Relaxed surfaces of GaRu2Be2 (I4/mmm)

Miller indices refer to the conventional cell with roughly a = 2.9 Å, c = 13.3 Å. A slab's termination, or an adsorbate's site, needn't be the most stable one. Unless it was free, the lattice is the bulk crystal's, which may come from another functional.

A (001) slab (4 Be, 2 Ga and 4 Ru atoms), relaxed in r2SCAN:
10
Lattice="2.8511 0 0 0 2.8511 0 0 0 27.312" pbc="T T F"
Be 0 0 7.44
Ru 1.426 1.426 8.505
Ga 0 0 10.152
Ru 1.426 1.426 11.795
Be 0 0 13.117
Be 1.426 1.426 14.195
Ru 0 0 15.516
Ga 1.426 1.426 17.16
Ru 0 0 18.808
Be 1.426 1.426 19.872
